Relaxed structures from a DFT study of interstitial H in amorphous In-Ga-Zn oxide (In:Ga:Zn = 1:2:1)

They can include metastable forms and reference structures, such as a clean host or a free molecule. Learned potentials proposed many of the starting structures, and made any amorphous part.

A periodic cell (Ga36HIn18O99Zn18, net moment 1 μB), relaxed in r2SCAN:
172
Lattice="13.0268 0 0 0 13.0268 0 0 0 13.0268" pbc="T T T"
Ga 1.254 2.633 0.1
O 12.838 3.852 0.112
Ga 3.37 8.248 0.067
O 8.479 12.899 0.16
Ga 10.388 8.109 0.285
O 8.115 5.399 0.426
O 7.049 2.562 0.621
O 4.884 9.108 0.576
Ga 8.622 1.56 0.727
O 10.195 9.931 0.703
O 12.369 8.458 0.793
Ga 11.984 10.339 0.797
Ga 11.321 3.102 0.895
O 0.304 11.68 0.905
Ga 1.498 5.872 1.113
Zn 8.783 11.24 1.095
O 2.311 4.227 1.179
Ga 0.095 0.475 1.386
O 1.757 1.339 1.351
O 4.298 2.338 1.461
O 2.922 7.071 1.521
O 7.395 9.875 1.651
O 11.716 1.623 1.898
Ga 9.083 5.503 1.943
O 9.705 7.274 1.874
O 10.622 4.496 1.973
Ga 3.701 3.948 2.318
Zn 5.676 8.96 2.341
In 3.447 0.5 2.428
O 5.464 4.512 2.377
O 0.352 6.14 2.486
Ga 8.433 8.543 2.505
O 8.522 1.666 2.58
In 6.387 2.334 2.621
O 6.935 7.459 2.61
Zn 12.734 8.112 2.695
O 3.008 11.523 2.735
O 12.028 10.219 2.79
O 5.572 0.343 2.888
O 9.523 11.796 2.897
In 0.956 11.069 3.006
Ga 6.4 5.836 3.225
Ga 2.72 7.813 3.207
O 1.359 9.006 3.234
O 0.325 0.092 3.408
O 8.098 5.05 3.505
In 11.796 5.27 3.517
O 4.242 8.737 3.532
Ga 9.173 0.373 3.71
Zn 12.046 1.614 3.798
Ga 10.536 10.562 3.814
O 9.444 9.039 3.987
O 3.126 3.958 4.131
O 12.46 3.449 4.277
O 3.163 0.989 4.406
O 12.008 7.239 4.392
In 3.506 10.373 4.542
Ga 6.037 12.581 4.471
O 10.659 0.684 4.743
O 6.056 2.715 4.668
O 5.504 6.269 4.726
O 2.328 6.852 4.764
O 5.558 10.863 4.801
O 7.757 0.175 4.871
Zn 1.302 3.784 4.87
Zn 4.207 2.401 5.14
Zn 3.745 5.531 5.113
H 8.54 7.078 5.105
O 1.622 11.15 5.129
Zn 10.258 7.529 5.211
In 1.445 0.25 5.321
Ga 8.601 4.626 5.315
O 10.377 5.197 5.287
Ga 0.578 7.045 5.47
O 11.152 10.932 5.526
O 8.607 2.851 5.708
Ga 7.122 1.694 5.855
O 1.087 2.232 6
O 5.608 0.389 6.119
Zn 11.751 3.864 6.116
O 0.468 5.265 6.056
Ga 11.199 0.023 6.385
O 3.734 9.233 6.404
Ga 6.093 6.459 6.452
O 0.351 8.476 6.534
In 6.025 9.938 6.627
In 0.213 10.519 6.636
O 7.555 5.374 6.715
O 12.96 12.634 6.792
O 9.677 8.244 6.894
O 4.394 5.787 7.003
O 7.854 10.88 7.041
O 11.214 1.833 7.099
O 4.019 2.417 7.117
In 9.931 10.273 7.132
Zn 3.24 7.419 7.168
O 2.644 0.216 7.356
Zn 9.368 2.353 7.431
O 6.314 8.026 7.36
Ga 4.449 0.56 7.486
Ga 2.134 2.188 7.493
O 7.686 1.234 7.685
O 10.027 12.352 7.667
Ga 8.185 12.486 7.924
O 12.252 4.01 8.034
Ga 0.783 5.117 8.037
O 1.636 6.761 8.081
Ga 3.374 9.926 8.14
O 2.202 3.907 8.162
Zn 4.277 4.22 8.242
O 11.844 9.973 8.233
O 4.946 10.913 8.18
O 1.714 10.626 8.271
Zn 13.008 8.112 8.478
Ga 12.29 2.203 8.566
O 11.557 6.768 8.575
Ga 9.996 7.703 8.623
O 9.286 3.724 8.738
O 0.98 1.653 8.936
O 6.004 3.514 8.895
Zn 10.782 5.036 8.946
In 7.511 4.953 8.96
O 3.714 8.306 9.021
In 1.476 12.57 9.024
O 4.943 0.428 9.236
Zn 5.656 7.962 9.295
O 8.907 6.496 9.464
O 9.732 9.322 9.633
O 7.712 12.105 9.648
Zn 6.085 11.063 9.729
In 6.487 1.739 9.795
O 3.577 5.087 9.979
O 6.187 6.27 10.046
O 11.364 1.838 10.099
O 0.763 5.105 10.063
In 2.3 6.911 10.143
Zn 2.141 3.736 10.221
In 11.464 10.674 10.159
O 12.916 12.225 10.266
O 0.609 8.122 10.351
O 6.59 9.228 10.456
In 9.617 2.856 10.761
O 8.193 1.353 10.865
O 10.737 4.616 10.887
Ga 8.404 9.213 10.9
O 2.523 12.368 10.906
Ga 4.243 12.954 10.982
O 7.934 4.251 11.096
Ga 4.85 5.691 11.13
Ga 11.938 0.468 11.193
O 10.462 12.307 11.15
Ga 8.6 12.535 11.313
O 5.307 11.571 11.469
O 5.07 1.472 11.591
In 12.491 5.414 11.649
In 9.164 6.036 11.552
O 3.789 7.109 11.708
O 2.561 2.795 11.841
O 12.5 10.129 11.91
O 8.17 10.742 11.944
Zn 1.317 11.208 12
O 11.051 6.833 12.182
O 8.724 7.994 12.225
Ga 0.41 8.418 12.182
O 5.232 4.352 12.373
O 1.015 6.565 12.514
O 12.93 1.148 12.573
Ga 4.271 2.736 12.615
O 1.987 9.369 12.63
In 6.274 10.117 12.572
Ga 7.051 4.11 12.714
O 9.914 2.556 12.888

A periodic cell (Ga36HIn18O99Zn18, net moment 1 μB), relaxed in HSE06:
172
Lattice="13.0268 0 0 0 13.0268 0 0 0 13.0268" pbc="T T T"
Ga 1.222 2.577 0.064
O 12.838 3.827 0.099
Ga 3.394 8.239 0.053
O 8.493 12.891 0.153
Ga 10.388 8.114 0.275
O 8.116 5.392 0.435
O 7.061 2.56 0.635
O 4.902 9.109 0.553
O 10.224 9.945 0.646
Ga 8.624 1.546 0.731
O 12.382 8.472 0.754
Ga 12.004 10.344 0.773
Ga 11.319 3.101 0.895
O 0.312 11.68 0.926
Ga 1.533 5.871 1.093
Zn 8.794 11.224 1.096
O 2.343 4.237 1.179
O 1.761 1.325 1.341
Ga 0.099 0.469 1.415
O 4.298 2.327 1.465
O 2.936 7.086 1.509
O 7.416 9.858 1.662
O 11.745 1.646 1.912
Ga 9.083 5.513 1.945
O 9.703 7.28 1.861
O 10.619 4.499 1.97
Ga 3.712 3.938 2.325
Zn 5.683 8.95 2.322
In 3.439 0.492 2.434
O 5.472 4.499 2.383
O 0.35 6.146 2.428
Ga 8.427 8.522 2.524
O 8.516 1.62 2.579
In 6.385 2.295 2.614
O 6.928 7.444 2.598
Zn 12.757 8.117 2.662
O 2.991 11.528 2.746
O 12.03 10.203 2.772
O 5.556 0.327 2.889
O 9.524 11.757 2.914
In 0.947 11.069 3.018
Ga 6.402 5.825 3.225
Ga 2.729 7.83 3.189
O 1.369 9.015 3.216
O 0.323 0.095 3.417
O 8.112 5.087 3.519
In 11.816 5.29 3.467
O 4.242 8.759 3.518
Ga 9.173 0.334 3.717
Zn 12.028 1.636 3.821
Ga 10.541 10.514 3.811
O 9.461 8.982 3.997
O 3.134 3.951 4.134
O 12.437 3.494 4.293
O 3.163 0.975 4.405
O 12.054 7.22 4.371
In 3.502 10.373 4.546
Ga 6.018 12.591 4.485
O 6.066 2.687 4.646
O 10.655 0.666 4.75
O 5.511 6.26 4.724
O 2.327 6.842 4.72
O 5.533 10.882 4.835
O 7.746 0.167 4.866
Zn 1.299 3.775 4.868
Zn 4.215 2.388 5.137
Zn 3.747 5.54 5.102
O 1.624 11.141 5.128
Zn 10.316 7.506 5.246
In 1.452 0.236 5.317
Ga 8.594 4.651 5.325
O 10.344 5.299 5.275
H 8.238 7.367 5.331
Ga 0.605 7.053 5.458
O 11.16 10.873 5.516
O 8.607 2.881 5.716
Ga 7.142 1.694 5.845
O 1.099 2.215 5.976
O 5.6 0.415 6.121
Zn 11.763 4.049 6.11
O 0.486 5.28 6.069
Ga 11.201 0.026 6.4
Ga 6.092 6.462 6.448
O 3.722 9.232 6.408
O 0.365 8.472 6.53
In 6.023 9.947 6.636
In 0.213 10.51 6.638
O 7.547 5.379 6.729
O 12.96 12.613 6.754
O 9.657 8.231 6.903
O 4.395 5.787 6.994
O 7.853 10.867 7.045
O 11.191 1.788 7.145
O 4.007 2.43 7.115
In 9.934 10.253 7.107
Zn 3.257 7.417 7.204
O 6.288 8.034 7.349
O 2.648 0.23 7.369
Zn 9.366 2.361 7.438
Ga 4.449 0.589 7.491
Ga 2.119 2.188 7.483
O 10.028 12.308 7.647
O 7.703 1.216 7.663
Ga 8.197 12.474 7.921
O 12.24 4.016 8.021
Ga 0.788 5.113 8.059
O 1.638 6.754 8.098
Ga 3.372 9.927 8.136
O 2.193 3.896 8.17
Zn 4.279 4.22 8.24
O 11.841 9.958 8.231
O 4.951 10.895 8.19
O 1.722 10.643 8.262
Zn 13 8.1 8.476
Ga 12.272 2.208 8.568
O 11.539 6.771 8.568
Ga 9.984 7.707 8.636
O 9.279 3.725 8.757
O 0.961 1.652 8.912
O 6.012 3.508 8.913
In 7.515 4.947 8.973
Zn 10.78 5.039 8.975
O 3.708 8.313 9.031
In 1.474 12.576 9.017
O 4.951 0.435 9.235
Zn 5.658 7.965 9.297
O 8.911 6.488 9.48
O 7.722 12.107 9.646
O 9.746 9.315 9.656
Zn 6.095 11.067 9.731
In 6.48 1.743 9.814
O 3.568 5.083 9.98
O 6.172 6.256 10.026
O 11.367 1.871 10.124
O 0.746 5.097 10.073
In 2.3 6.907 10.147
In 11.477 10.684 10.144
Zn 2.134 3.739 10.226
O 12.87 12.267 10.18
O 0.62 8.111 10.351
O 6.599 9.228 10.461
In 9.612 2.862 10.775
O 8.19 1.357 10.857
O 10.736 4.615 10.907
Ga 8.411 9.216 10.909
O 2.512 12.376 10.901
Ga 4.236 12.957 10.973
O 7.937 4.257 11.115
Ga 4.85 5.675 11.121
O 10.463 12.303 11.138
Ga 11.931 0.471 11.176
Ga 8.608 12.535 11.309
O 5.287 11.569 11.461
O 5.048 1.474 11.59
In 9.169 6.03 11.563
In 12.492 5.409 11.668
O 3.794 7.095 11.7
O 2.55 2.788 11.845
O 12.554 10.166 11.883
O 8.15 10.743 11.945
Zn 1.367 11.193 12.022
O 11.045 6.802 12.215
O 8.739 7.988 12.214
Ga 0.433 8.425 12.17
O 5.234 4.339 12.366
O 1.023 6.561 12.503
O 12.925 1.118 12.576
Ga 4.255 2.735 12.625
O 2.015 9.359 12.618
In 6.266 10.127 12.55
Ga 7.049 4.108 12.728
O 9.915 2.544 12.899

A periodic cell (Ga36HIn18O99Zn18, charge -1), relaxed in r2SCAN:
172
Lattice="13.0268 0 0 0 13.0268 0 0 0 13.0268" pbc="T T T"
Ga 1.285 2.673 0.139
O 12.835 3.841 0.108
Ga 3.339 8.239 0.08
O 8.471 12.909 0.15
Ga 10.381 8.102 0.298
O 8.157 5.402 0.388
O 7.036 2.579 0.602
O 4.866 9.094 0.563
Ga 8.61 1.575 0.705
O 10.172 9.927 0.734
O 12.346 8.448 0.84
Ga 11.965 10.326 0.827
Ga 11.318 3.103 0.909
O 0.302 11.665 0.896
Zn 8.771 11.255 1.096
O 2.273 4.237 1.209
Ga 1.447 5.884 1.172
Ga 0.099 0.466 1.353
O 1.756 1.343 1.363
O 4.29 2.359 1.458
O 2.892 7.074 1.548
O 7.365 9.881 1.619
O 11.686 1.576 1.857
Ga 9.092 5.479 1.935
O 9.686 7.272 1.878
O 10.659 4.511 1.972
Ga 3.698 3.969 2.312
Zn 5.654 8.924 2.326
In 3.457 0.521 2.436
O 5.446 4.548 2.355
Ga 8.417 8.553 2.487
O 8.52 1.708 2.556
In 6.413 2.41 2.629
O 0.33 6.136 2.568
O 6.931 7.451 2.591
O 3.01 11.54 2.737
Zn 12.664 8.092 2.757
O 12.007 10.252 2.809
O 5.576 0.39 2.896
O 9.518 11.872 2.871
In 0.955 11.065 3.007
Ga 6.442 5.818 3.232
Ga 2.688 7.831 3.232
O 1.311 9.003 3.232
O 0.329 0.074 3.399
O 8.062 4.873 3.391
O 4.218 8.758 3.526
In 11.781 5.213 3.618
Ga 9.171 0.438 3.703
Zn 12.067 1.585 3.748
Ga 10.502 10.627 3.803
O 9.383 9.147 3.951
O 3.158 3.985 4.132
O 12.616 3.375 4.159
O 3.127 1.017 4.408
O 11.916 7.23 4.444
In 3.523 10.406 4.545
Ga 6.053 12.621 4.473
O 10.655 0.742 4.744
O 6.012 2.736 4.658
O 5.546 6.274 4.731
O 2.325 6.889 4.804
O 5.57 10.899 4.8
O 7.763 0.237 4.874
Zn 1.354 3.779 4.859
H 8.768 6.588 4.925
Zn 4.189 2.413 5.145
Zn 3.769 5.568 5.099
Zn 10.041 7.606 5.131
O 1.629 11.159 5.132
In 1.425 0.262 5.327
Ga 8.678 4.774 5.309
O 10.535 4.803 5.319
Ga 0.523 7.029 5.475
O 11.116 11.005 5.524
O 8.531 2.951 5.718
Ga 7.106 1.764 5.856
O 1.062 2.244 6.044
O 0.513 5.245 6.043
O 5.609 0.416 6.121
Zn 11.831 3.558 6.083
O 3.744 9.253 6.396
Ga 11.189 13.016 6.357
Ga 6.119 6.455 6.467
O 0.377 8.479 6.54
In 6.039 9.953 6.62
In 0.234 10.518 6.648
O 7.529 5.343 6.796
O 12.957 12.629 6.787
O 9.656 8.3 6.903
O 4.393 5.805 6.998
O 7.849 10.919 7.032
O 11.224 1.805 7.112
O 4.013 2.419 7.121
Zn 3.208 7.427 7.126
In 9.933 10.297 7.153
O 2.647 0.211 7.364
Zn 9.37 2.418 7.366
O 6.313 8.044 7.355
Ga 4.452 0.566 7.489
Ga 2.135 2.178 7.52
O 7.684 1.266 7.689
O 10.026 12.371 7.682
Ga 8.182 12.522 7.915
O 12.294 3.968 8.041
Ga 0.794 5.097 8.011
O 1.629 6.753 8.08
Ga 3.391 9.923 8.138
O 2.211 3.89 8.198
Zn 4.282 4.234 8.238
O 11.863 9.991 8.237
O 4.958 10.915 8.185
O 1.732 10.624 8.278
Zn 12.999 8.099 8.48
Ga 12.299 2.18 8.595
O 11.545 6.768 8.564
Ga 9.981 7.703 8.596
O 9.311 3.722 8.74
O 5.985 3.517 8.932
Zn 10.815 5.017 8.899
O 0.985 1.618 8.959
In 7.512 4.95 8.956
O 3.716 8.3 9.01
In 1.497 12.555 9.051
O 4.943 0.431 9.239
Zn 5.664 7.958 9.28
O 8.889 6.524 9.464
O 9.744 9.327 9.637
O 7.707 12.13 9.641
Zn 6.101 11.058 9.731
In 6.505 1.735 9.783
O 3.584 5.107 9.974
O 11.368 1.812 10.116
O 0.776 5.121 10.075
O 6.192 6.281 10.062
In 2.298 6.919 10.129
Zn 2.156 3.761 10.248
In 11.465 10.651 10.174
O 12.95 12.18 10.321
O 0.602 8.119 10.364
O 6.597 9.225 10.453
In 9.631 2.863 10.752
O 8.204 1.36 10.871
O 10.751 4.627 10.864
Ga 8.413 9.21 10.898
O 2.544 12.354 10.921
Ga 4.261 12.947 10.988
O 7.945 4.25 11.074
Ga 4.848 5.706 11.133
O 10.468 12.297 11.15
Ga 11.95 0.446 11.208
Ga 8.605 12.538 11.307
In 9.183 6.046 11.527
O 5.324 11.563 11.475
O 5.085 1.462 11.598
In 12.493 5.411 11.65
O 3.762 7.104 11.72
O 2.582 2.816 11.863
O 12.455 10.089 11.936
O 8.175 10.745 11.932
Zn 1.29 11.203 12.004
O 11.065 6.859 12.163
O 8.725 7.998 12.228
Ga 0.38 8.399 12.204
O 5.243 4.364 12.367
O 12.963 1.135 12.559
Ga 4.303 2.737 12.614
O 0.983 6.565 12.562
O 1.957 9.363 12.642
In 6.283 10.101 12.579
Ga 7.068 4.128 12.692
O 9.912 2.575 12.884

A periodic cell (Ga36HIn18O99Zn18, charge -1), relaxed in HSE06:
172
Lattice="13.0268 0 0 0 13.0268 0 0 0 13.0268" pbc="T T T"
Ga 1.286 2.673 0.148
O 12.834 3.832 0.105
Ga 3.341 8.228 0.071
O 8.489 12.914 0.134
Ga 10.383 8.101 0.299
O 8.167 5.396 0.391
O 4.871 9.083 0.538
O 7.036 2.582 0.6
Ga 8.607 1.575 0.699
O 10.187 9.931 0.707
O 12.347 8.452 0.829
Ga 11.974 10.324 0.82
Ga 11.317 3.108 0.91
O 0.301 11.664 0.901
Zn 8.775 11.249 1.084
O 2.272 4.241 1.229
Ga 1.445 5.885 1.178
Ga 0.104 0.464 1.344
O 1.761 1.335 1.357
O 4.287 2.357 1.46
O 2.88 7.086 1.547
O 7.364 9.872 1.606
O 11.704 1.584 1.847
Ga 9.1 5.484 1.935
O 9.675 7.278 1.873
O 10.662 4.511 1.981
Ga 3.702 3.965 2.321
Zn 5.64 8.907 2.307
In 3.44 0.512 2.445
O 5.446 4.543 2.357
O 8.497 1.683 2.546
Ga 8.403 8.547 2.486
In 6.395 2.374 2.61
O 0.313 6.132 2.558
O 6.919 7.448 2.591
Zn 12.662 8.087 2.752
O 12.002 10.261 2.8
O 2.991 11.543 2.751
O 5.552 0.371 2.889
O 9.506 11.862 2.868
In 0.944 11.069 3.017
Ga 6.445 5.809 3.231
Ga 2.672 7.849 3.224
O 1.297 9.014 3.223
O 0.337 0.077 3.4
O 8.075 4.9 3.397
O 4.199 8.778 3.513
In 11.783 5.209 3.621
Ga 9.157 0.423 3.697
Zn 12.062 1.584 3.738
Ga 10.494 10.619 3.792
O 9.381 9.139 3.938
O 3.163 3.986 4.136
O 12.609 3.378 4.171
O 3.127 1.005 4.41
O 11.923 7.217 4.451
Ga 6.03 12.629 4.478
O 6.011 2.704 4.628
In 3.517 10.406 4.553
O 10.642 0.742 4.729
O 5.555 6.266 4.73
O 2.311 6.89 4.778
O 5.546 10.914 4.831
O 7.745 0.232 4.86
Zn 1.351 3.778 4.864
H 8.746 6.596 4.951
Zn 4.186 2.41 5.143
Zn 3.766 5.591 5.086
Zn 10.042 7.613 5.143
O 1.632 11.155 5.137
In 1.428 0.255 5.323
Ga 8.677 4.783 5.316
O 10.53 4.807 5.31
Ga 0.525 7.032 5.482
O 11.095 11.003 5.509
O 8.512 2.967 5.731
Ga 7.11 1.759 5.843
O 1.082 2.232 6.034
O 5.599 0.432 6.121
Zn 11.824 3.568 6.086
O 0.527 5.249 6.055
Ga 11.185 13.015 6.337
O 3.733 9.259 6.402
Ga 6.12 6.458 6.463
O 0.38 8.484 6.546
In 6.046 9.965 6.628
In 0.251 10.521 6.667
O 12.95 12.62 6.743
O 7.526 5.354 6.81
O 9.66 8.317 6.919
O 4.394 5.808 6.988
O 7.854 10.917 7.034
O 11.216 1.807 7.105
O 4.005 2.431 7.121
In 9.943 10.306 7.139
Zn 3.224 7.428 7.157
O 6.295 8.053 7.338
O 2.657 0.222 7.388
Zn 9.355 2.418 7.374
Ga 4.456 0.595 7.496
Ga 2.124 2.169 7.523
O 7.686 1.253 7.674
O 10.026 12.37 7.658
Ga 8.191 12.518 7.914
O 12.296 3.967 8.044
Ga 0.803 5.085 8.017
O 1.629 6.743 8.088
Ga 3.399 9.925 8.14
O 2.204 3.87 8.22
Zn 4.285 4.237 8.236
O 11.861 10.01 8.238
O 4.975 10.888 8.203
O 1.749 10.646 8.28
Zn 12.995 8.084 8.482
Ga 12.282 2.176 8.589
O 11.53 6.778 8.57
Ga 9.973 7.715 8.61
O 9.309 3.722 8.751
O 0.959 1.598 8.938
O 5.998 3.52 8.94
Zn 10.82 5.019 8.911
In 7.52 4.953 8.962
O 3.712 8.303 9.016
In 1.513 12.561 9.071
O 4.969 0.432 9.237
Zn 5.674 7.966 9.278
O 8.894 6.52 9.475
O 7.733 12.12 9.639
O 9.76 9.324 9.664
Zn 6.123 11.058 9.745
In 6.507 1.748 9.79
O 3.584 5.111 9.969
O 6.181 6.275 10.044
O 11.362 1.814 10.116
O 0.771 5.126 10.087
In 2.297 6.917 10.126
In 11.478 10.656 10.174
Zn 2.156 3.776 10.264
O 12.955 12.186 10.312
O 0.612 8.109 10.369
O 6.61 9.222 10.466
O 8.208 1.364 10.849
In 9.632 2.869 10.757
O 10.756 4.624 10.871
Ga 8.424 9.216 10.913
O 2.56 12.36 10.924
Ga 4.276 12.948 10.985
O 7.953 4.259 11.083
Ga 4.848 5.703 11.124
O 10.479 12.296 11.134
Ga 11.957 0.449 11.198
Ga 8.62 12.54 11.298
In 9.193 6.042 11.531
O 5.33 11.568 11.482
O 5.075 1.473 11.588
In 12.494 5.407 11.661
O 3.751 7.088 11.716
O 2.584 2.831 11.881
O 12.473 10.092 11.927
O 8.165 10.75 11.936
Zn 1.305 11.195 12.013
O 11.061 6.829 12.194
O 8.743 7.99 12.221
Ga 0.389 8.398 12.204
O 5.249 4.364 12.359
O 12.966 1.129 12.554
Ga 4.305 2.742 12.619
O 0.972 6.56 12.573
O 1.967 9.354 12.635
In 6.281 10.104 12.575
Ga 7.072 4.134 12.697
O 9.909 2.579 12.889

A periodic cell (Ga36HIn18O99Zn18, charge +1), relaxed in r2SCAN:
172
Lattice="13.0268 0 0 0 13.0268 0 0 0 13.0268" pbc="T T T"
O 12.838 3.874 0.142
Ga 3.342 8.217 0.079
O 8.461 12.945 0.171
Ga 1.382 2.875 0.267
Ga 10.399 8.166 0.258
O 8.211 5.374 0.503
O 7.008 2.555 0.612
O 4.827 9.115 0.575
O 10.213 10.01 0.594
Ga 8.615 1.601 0.741
O 12.372 8.494 0.799
Ga 12.003 10.371 0.763
O 0.351 11.677 0.914
Ga 11.322 3.138 0.962
Zn 8.785 11.276 1.075
Ga 0.042 0.494 1.224
Ga 1.409 5.964 1.232
O 2.265 4.318 1.304
O 1.674 1.416 1.366
O 4.266 2.409 1.437
O 2.898 7.082 1.572
O 7.326 9.947 1.584
O 9.697 7.367 1.818
O 11.671 1.58 1.862
Ga 9.212 5.573 2
O 10.738 4.551 2.079
Ga 3.816 4.066 2.267
Zn 5.635 8.946 2.322
O 5.598 4.559 2.35
Ga 8.388 8.613 2.444
In 3.353 0.611 2.457
O 6.924 7.489 2.532
O 8.495 1.72 2.601
In 6.386 2.369 2.629
O 0.368 6.273 2.688
Zn 12.669 8.191 2.786
O 12.012 10.242 2.766
O 9.56 11.904 2.825
O 2.979 11.644 2.852
O 5.443 0.442 2.966
In 0.928 11.101 3.021
Ga 6.538 5.872 3.244
Ga 2.692 7.817 3.264
O 1.348 9.03 3.31
O 0.313 0.083 3.475
O 4.219 8.76 3.535
O 8.267 5.2 3.613
Ga 9.154 0.414 3.714
In 11.893 5.259 3.722
Ga 10.485 10.601 3.742
Zn 12 1.533 3.75
O 9.335 9.182 3.888
H 10.537 7.816 4.003
O 12.673 3.352 4.12
O 3.264 4.007 4.058
O 11.399 7.361 4.193
O 2.808 1.391 4.327
Zn 1.56 3.098 4.391
Ga 6.008 12.581 4.465
In 3.47 10.367 4.559
O 6.092 2.778 4.681
O 5.642 6.29 4.748
O 10.619 0.705 4.788
O 5.511 10.884 4.83
O 7.717 0.171 4.858
O 2.537 6.848 4.865
Zn 3.914 5.466 5.118
Zn 4.288 2.352 5.162
O 1.587 11.11 5.176
In 1.35 0.203 5.388
Ga 8.774 4.629 5.384
O 10.593 5.016 5.504
O 11.13 10.949 5.473
O 8.643 2.839 5.708
Ga 7.144 1.718 5.838
O 5.462 0.493 6.021
Ga 1.12 6.998 5.995
O 0.913 2.252 6.083
Zn 12.124 3.526 6.105
O 0.198 5.42 6.133
Zn 11.178 6.972 6.216
O 12.991 8.336 6.391
O 3.721 9.204 6.426
Ga 11.157 12.984 6.408
Ga 6.26 6.404 6.462
In 5.969 9.91 6.629
In 0.123 10.431 6.589
O 7.723 5.379 6.777
O 12.916 12.55 6.843
O 9.643 8.123 6.88
In 9.846 10.158 6.942
O 4.558 5.679 7.012
O 3.939 2.411 7.125
O 7.795 10.823 7.057
O 11.226 1.745 7.159
O 2.582 0.186 7.281
Zn 3.639 7.37 7.276
Zn 9.391 2.337 7.431
O 6.228 7.991 7.381
Ga 4.38 0.545 7.472
Ga 2.069 2.225 7.505
O 7.672 1.182 7.634
O 9.988 12.216 7.653
O 1.703 6.799 7.852
Ga 8.171 12.433 7.922
O 12.259 3.938 8.108
Ga 0.721 5.113 8.051
Ga 3.325 9.912 8.144
O 2.168 3.944 8.166
O 11.771 9.878 8.197
O 1.632 10.524 8.237
O 4.89 10.907 8.177
Zn 4.303 4.15 8.262
O 11.462 6.742 8.316
Zn 12.869 8.184 8.539
Ga 12.274 2.145 8.649
Ga 9.87 7.722 8.654
O 9.264 3.668 8.774
O 6.015 3.434 8.928
Zn 10.745 4.989 8.904
In 1.375 12.519 8.932
O 0.993 1.637 8.963
In 7.506 4.891 9.017
O 3.726 8.302 9.065
O 4.844 0.421 9.213
Zn 5.704 7.954 9.352
O 8.918 6.444 9.501
O 7.56 12.244 9.646
O 9.687 9.298 9.691
Zn 6.02 11.058 9.741
In 6.502 1.608 9.755
O 3.587 5.114 9.938
O 0.793 5.229 10.032
O 12.729 12.258 10.037
O 11.291 1.827 10.135
O 6.188 6.247 10.059
In 2.321 6.934 10.109
In 11.378 10.668 10.109
Zn 2.138 3.779 10.225
O 0.585 8.062 10.319
O 6.567 9.254 10.472
In 9.611 2.891 10.819
O 2.422 12.322 10.832
O 8.179 1.394 10.914
O 10.764 4.653 10.871
Ga 4.138 12.935 10.946
Ga 8.365 9.241 10.968
Ga 4.843 5.678 11.138
O 10.374 12.259 11.127
Ga 11.851 0.404 11.161
O 7.951 4.3 11.152
Ga 8.546 12.577 11.328
O 5.18 11.541 11.454
O 5.021 1.415 11.568
In 9.182 6.058 11.594
In 12.495 5.431 11.657
O 3.752 7.067 11.727
O 12.535 10.162 11.846
O 2.581 2.927 11.896
O 8.091 10.8 11.935
Zn 1.347 11.149 11.985
O 11.086 6.946 12.083
Ga 0.365 8.407 12.171
O 8.697 8.006 12.259
O 5.256 4.366 12.389
O 12.849 1.065 12.495
Ga 4.33 2.728 12.58
O 0.966 6.567 12.588
O 1.97 9.322 12.59
In 6.21 10.182 12.615
Ga 7.082 4.148 12.78
O 9.885 2.666 12.954
